Relaxed surfaces of BeCo3Ni2Ge3 (P63/mmc)

Miller indices refer to the conventional cell with roughly a = 3.9 Å, c = 14.7 Å. A slab's termination, or an adsorbate's site, needn't be the most stable one. Unless it was free, the lattice is the bulk crystal's, which may come from another functional.

A (0001) slab (4 Be, 12 Co, 12 Ge and 8 Ni atoms, net moment 14.6 μB), relaxed in r2SCAN:
36
Lattice="3.9026 0 0 0 6.7594 0 0 0 29.6441" pbc="T T F"
Be 0 0.325 7.762
Ge 1.951 1.589 7.764
Ge 0 4.755 8.318
Ni 1.951 6.075 8.421
Ni 0 2.414 8.737
Co 1.951 3.746 9.557
Co 0 0.043 9.905
Co 1.951 1.383 10.218
Co 0 4.493 10.906
Ge 1.951 5.794 10.902
Ge 0 2.206 11.189
Co 1.951 3.287 12.317
Co 0 6.743 12.401
Ge 0 4.504 13.236
Ge 1.951 1.089 13.329
Ni 0 2.236 13.906
Ni 1.951 5.621 14.059
Be 1.951 3.358 14.771
Be 0 0.022 14.873
Ni 0 4.519 15.585
Ni 1.951 1.143 15.739
Ge 0 2.291 16.316
Ge 1.951 5.636 16.409
Co 1.951 3.397 17.243
Co 0 0.093 17.328
Ge 1.951 1.173 18.455
Ge 0 4.345 18.742
Co 1.951 5.646 18.738
Co 0 1.997 19.426
Co 1.951 3.337 19.739
Co 0 6.393 20.087
Ni 1.951 0.966 20.907
Ni 0 4.064 21.224
Ge 1.951 5.384 21.326
Ge 0 1.79 21.88
Be 1.951 3.055 21.882

A (0001) slab (2 Be, 6 Co, 6 Ge and 4 Ni atoms, net moment 4.8 μB), relaxed in r2SCAN with the first 6 atoms held:
18
Lattice="3.9026 0 0 -1.9513 3.3797 0 0 0 28.1612" pbc="T T F"
Co 0 0 11.856
Co 1.951 1.127 13.339
Ge 0 2.253 13.339
Co 0 0 14.822
Ge 1.951 1.127 15.664
Ni 0 2.253 16.478
Co 0 0 7.277
Ge 0 2.253 7.737
Ni 1.951 1.127 8.61
Be 0 0 9.541
Ni 0 2.253 10.129
Ge 1.951 1.127 10.986
Be 0 0 17.235
Ni 1.951 1.127 18.044
Ge 0 2.253 18.798
Co 0 0 19.674
Ge 1.951 1.127 21.008
Co 0 2.253 21.039

A (0001) slab (4 Be, 12 Co, 12 Ge and 8 Ni atoms, net moment 7.5 μB), relaxed in RPBE:
36
Lattice="3.9689 0 0 0 6.8744 0 0 0 29.826" pbc="T T F"
Be 0 0.038 7.718
Ge 1.984 1.304 7.832
Ge 0 4.589 8.372
Ni 1.984 5.891 8.387
Ni 0 2.246 8.455
Co 1.984 3.481 9.597
Co 0 6.853 9.861
Ge 1.984 5.725 10.844
Co 1.984 1.151 10.931
Ge 0 2.297 10.862
Co 0 4.578 10.993
Co 1.984 3.438 12.402
Co 0 6.868 12.538
Ge 1.984 1.16 13.273
Ge 0 4.567 13.32
Ni 0 2.277 14.131
Ni 1.984 5.742 14.116
Be 1.984 3.443 14.874
Be 0 6.868 14.952
Ni 1.984 1.161 15.695
Ni 0 4.57 15.71
Ge 1.984 5.745 16.506
Ge 0 2.277 16.553
Co 1.984 3.443 17.288
Co 0 6.874 17.424
Co 1.984 5.734 18.833
Co 0 2.287 18.895
Ge 1.984 1.14 18.964
Ge 0 4.586 18.982
Co 1.984 3.458 19.965
Co 0 6.831 20.229
Ni 1.984 1.191 21.371
Ni 0 4.421 21.439
Ge 1.984 5.722 21.454
Ge 0 2.134 21.994
Be 1.984 3.399 22.108

A (0001) slab with H added as an adsorbate (8 Be, 24 Co, 24 Ge, 1 H and 16 Ni atoms, net moment 13.1 μB), relaxed in RPBE with the first 38 atoms held:
73
Lattice="3.9689 6.8744 0 -3.9689 6.8744 0 0 0 29.826" pbc="T T F"
Be 0 0.038 6.468
Be 0 6.913 6.468
Ge -1.984 8.178 6.582
Ge 1.984 8.178 6.582
Ge 0 4.589 7.122
Ni -1.984 5.891 7.137
Ni 1.984 5.891 7.137
Ge 0 11.464 7.122
Ni 0 2.246 7.205
Ni 0 9.12 7.205
Co -1.984 3.481 8.347
Co 1.984 3.481 8.347
Co 0 6.853 8.611
Co 0 13.728 8.611
Ge 0 2.297 9.612
Ge -1.984 5.725 9.594
Ge 1.984 5.725 9.594
Ge 0 9.171 9.612
Co 0 4.578 9.743
Co -1.984 8.025 9.681
Co 1.984 8.025 9.681
Co 0 11.452 9.743
Co -1.984 3.438 11.152
Co 1.984 3.438 11.152
Co 0 6.868 11.288
Co 0 13.743 11.288
Ge -1.984 8.034 12.023
Ge 1.984 8.034 12.023
Ge 0 4.567 12.07
Ge 0 11.441 12.07
Ni 0 2.277 12.881
Ni -1.984 5.742 12.866
Ni 1.984 5.742 12.866
Ni 0 9.151 12.881
Be -1.984 3.443 13.624
Be 1.984 3.443 13.624
Be 0 6.868 13.702
Be 0 13.743 13.702
Ni 0.002 4.551 14.47
Ni -2.007 8.039 14.455
Ni 2.011 8.039 14.456
Ni -0.002 11.45 14.461
Ge -1.983 5.734 15.238
Ge 0.006 9.152 15.248
Ge 1.982 5.739 15.25
Ge 0.004 2.285 15.369
Co -1.977 3.433 16.087
Co -0.002 6.873 16.141
Co -1.978 10.311 16.07
Co -0.002 0.004 16.165
Co -1.969 5.735 17.547
Co 1.963 5.733 17.57
Co 0.004 9.151 17.555
Ge -0.003 4.562 17.738
Ge -1.986 8.018 17.684
Ge 1.996 8.019 17.711
Ge 0.002 11.46 17.708
Co 0.01 2.271 17.784
Co -1.894 10.379 18.794
Co 1.904 10.364 18.796
Co -0.025 13.603 18.937
Co -0.003 6.854 18.951
Ge -1.972 5.785 20.063
Ni -2.218 8.142 20.123
Ni 2.098 8.122 20.147
Ge -0.052 9.028 20.076
Ni -0.035 4.403 20.184
Ge 1.939 5.76 20.175
Ni -0.02 11.345 20.493
Be 1.919 3.426 20.928
Be 1.896 10.34 21.018
Ge -0.068 2.242 21.218
H 0.743 10.99 21.865

A (0001) slab (8 Be, 24 Co, 24 Ge and 16 Ni atoms, net moment 13.8 μB), relaxed in RPBE with the first 38 atoms held:
72
Lattice="3.9689 6.8744 0 -3.9689 6.8744 0 0 0 29.826" pbc="T T F"
Be 0 0.038 6.468
Be 0 6.913 6.468
Ge -1.984 8.178 6.582
Ge 1.984 8.178 6.582
Ge 0 4.589 7.122
Ni -1.984 5.891 7.137
Ni 1.984 5.891 7.137
Ge 0 11.464 7.122
Ni 0 2.246 7.205
Ni 0 9.12 7.205
Co -1.984 3.481 8.347
Co 1.984 3.481 8.347
Co 0 6.853 8.611
Co 0 13.728 8.611
Ge 0 2.297 9.612
Ge -1.984 5.725 9.594
Ge 1.984 5.725 9.594
Ge 0 9.171 9.612
Co 0 4.578 9.743
Co -1.984 8.025 9.681
Co 1.984 8.025 9.681
Co 0 11.452 9.743
Co -1.984 3.438 11.152
Co 1.984 3.438 11.152
Co 0 6.868 11.288
Co 0 13.743 11.288
Ge -1.984 8.034 12.023
Ge 1.984 8.034 12.023
Ge 0 4.567 12.07
Ge 0 11.441 12.07
Ni 0 2.277 12.881
Ni -1.984 5.742 12.866
Ni 1.984 5.742 12.866
Ni 0 9.151 12.881
Be -1.984 3.443 13.624
Be 1.984 3.443 13.624
Be 0 6.868 13.702
Be 0 13.743 13.702
Ni -1.998 8.035 14.449
Ni 1.998 8.035 14.45
Ni 0 4.562 14.465
Ni 0 11.447 14.464
Ge 0 2.282 15.33
Ge -1.981 5.742 15.258
Ge 1.98 5.743 15.258
Ge 0 9.143 15.278
Co -1.977 10.316 16.043
Co 1.976 10.315 16.043
Co -0.001 6.869 16.157
Co -0.001 13.742 16.165
Co -1.975 5.729 17.585
Co 1.973 5.729 17.585
Co -0.001 9.154 17.603
Co 0 2.277 17.683
Ge -1.986 8.01 17.739
Ge 1.984 8.01 17.737
Ge -0.001 11.453 17.679
Ge -0.001 4.577 17.76
Co -1.968 10.33 18.727
Co 1.966 10.33 18.727
Co -0.001 13.657 18.939
Co -0.001 6.863 19
Ni -0.001 4.394 20.2
Ge -1.961 5.749 20.203
Ge 1.959 5.75 20.203
Ni -2.127 8.103 20.155
Ni 2.125 8.103 20.154
Ni -0.001 11.347 20.173
Ge -0.001 9.017 20.337
Be -1.976 10.296 20.872
Be 1.974 10.296 20.871
Ge -0.001 2.205 21.165

A (0001) slab with S added as an adsorbate (8 Be, 24 Co, 24 Ge, 16 Ni and 1 S atoms, net moment 13.1 μB), relaxed in RPBE with the first 38 atoms held:
73
Lattice="3.9689 6.8744 0 -3.9689 6.8744 0 0 0 29.826" pbc="T T F"
Be 0 0.038 6.468
Be 0 6.913 6.468
Ge -1.984 8.178 6.582
Ge 1.984 8.178 6.582
Ge 0 4.589 7.122
Ni -1.984 5.891 7.137
Ni 1.984 5.891 7.137
Ge 0 11.464 7.122
Ni 0 2.246 7.205
Ni 0 9.12 7.205
Co -1.984 3.481 8.347
Co 1.984 3.481 8.347
Co 0 6.853 8.611
Co 0 13.728 8.611
Ge 0 2.297 9.612
Ge -1.984 5.725 9.594
Ge 1.984 5.725 9.594
Ge 0 9.171 9.612
Co 0 4.578 9.743
Co -1.984 8.025 9.681
Co 1.984 8.025 9.681
Co 0 11.452 9.743
Co -1.984 3.438 11.152
Co 1.984 3.438 11.152
Co 0 6.868 11.288
Co 0 13.743 11.288
Ge -1.984 8.034 12.023
Ge 1.984 8.034 12.023
Ge 0 4.567 12.07
Ge 0 11.441 12.07
Ni 0 2.277 12.881
Ni -1.984 5.742 12.866
Ni 1.984 5.742 12.866
Ni 0 9.151 12.881
Be -1.984 3.443 13.624
Be 1.984 3.443 13.624
Be 0 6.868 13.702
Be 0 13.743 13.702
Ni 0 4.583 14.459
Ni -1.953 8.035 14.463
Ni 1.953 8.035 14.463
Ni 0 11.422 14.47
Ge 0 2.287 15.23
Ge -1.993 5.726 15.249
Ge 1.993 5.726 15.249
Ge 0 9.17 15.378
Co 0 0.006 16.122
Co -1.981 10.302 16.097
Co 1.981 10.302 16.097
Co 0 6.882 16.155
Co 0 2.277 17.527
Co -2.006 5.722 17.566
Co 2.006 5.722 17.566
Ge -1.98 8.017 17.604
Ge 1.98 8.017 17.604
Ge 0 4.572 17.701
Co 0 9.13 17.825
Ge 0 11.426 17.828
Co -1.899 3.491 18.868
Co 1.899 3.491 18.868
Co 0 6.741 18.896
Co 0 13.72 18.949
Ge 0 2.164 19.981
Ni -1.792 8.138 20.046
Ni 1.792 8.138 20.046
Ge -2.068 5.796 20.123
Ge 2.068 5.796 20.123
Ni 0 4.662 20.332
Ni 0 11.269 20.299
Be -1.801 3.4 21.127
Be 1.801 3.4 21.127
Ge 0 9.108 21.195
S 0 3.494 22.311

A (0001) slab with S added as an adsorbate (8 Be, 24 Co, 24 Ge, 16 Ni and 1 S atoms, net moment 13.6 μB), relaxed in RPBE with the first 38 atoms held:
73
Lattice="3.9689 6.8744 0 -3.9689 6.8744 0 0 0 29.826" pbc="T T F"
Be 0 0.038 6.468
Be 0 6.913 6.468
Ge -1.984 8.178 6.582
Ge 1.984 8.178 6.582
Ge 0 4.589 7.122
Ni -1.984 5.891 7.137
Ni 1.984 5.891 7.137
Ge 0 11.464 7.122
Ni 0 2.246 7.205
Ni 0 9.12 7.205
Co -1.984 3.481 8.347
Co 1.984 3.481 8.347
Co 0 6.853 8.611
Co 0 13.728 8.611
Ge 0 2.297 9.612
Ge -1.984 5.725 9.594
Ge 1.984 5.725 9.594
Ge 0 9.171 9.612
Co 0 4.578 9.743
Co -1.984 8.025 9.681
Co 1.984 8.025 9.681
Co 0 11.452 9.743
Co -1.984 3.438 11.152
Co 1.984 3.438 11.152
Co 0 6.868 11.288
Co 0 13.743 11.288
Ge -1.984 8.034 12.023
Ge 1.984 8.034 12.023
Ge 0 4.567 12.07
Ge 0 11.441 12.07
Ni 0 2.277 12.881
Ni -1.984 5.742 12.866
Ni 1.984 5.742 12.866
Ni 0 9.151 12.881
Be -1.984 3.443 13.624
Be 1.984 3.443 13.624
Be 0 6.868 13.702
Be 0 13.743 13.702
Ni -0.007 4.568 14.457
Ni -1.984 8.033 14.452
Ni 1.984 8.031 14.487
Ni 0.007 11.443 14.457
Ge -1.984 5.732 15.247
Ge 0.037 2.312 15.312
Ge 1.984 5.68 15.253
Ge -0.037 9.186 15.312
Co 1.984 10.305 16.037
Co 0.009 0.015 16.109
Co -0.009 6.89 16.109
Co -1.984 10.288 16.163
Ge 1.984 8.042 17.122
Co -1.984 5.745 17.545
Co 1.984 5.79 17.582
Co -0.06 2.254 17.742
Ge -1.984 8.047 17.698
Co 0.06 9.128 17.742
Ge 0.022 4.574 17.821
Ge -0.022 11.448 17.821
Co -1.984 3.614 18.826
Co 1.984 3.502 18.888
Co -3.873 6.756 18.991
Co -0.096 6.756 18.991
Ni 1.984 8.101 19.507
Ge 1.984 5.823 20.053
Ni -1.984 8.034 20.158
Ge -1.984 5.715 20.28
Ge -0.057 2.116 20.368
Ge 0.057 8.991 20.368
Ni 0.013 4.458 20.477
Ni -0.013 11.332 20.477
Be 1.984 10.219 20.925
Be -1.984 10.108 21.08
S 1.984 4.868 22.228
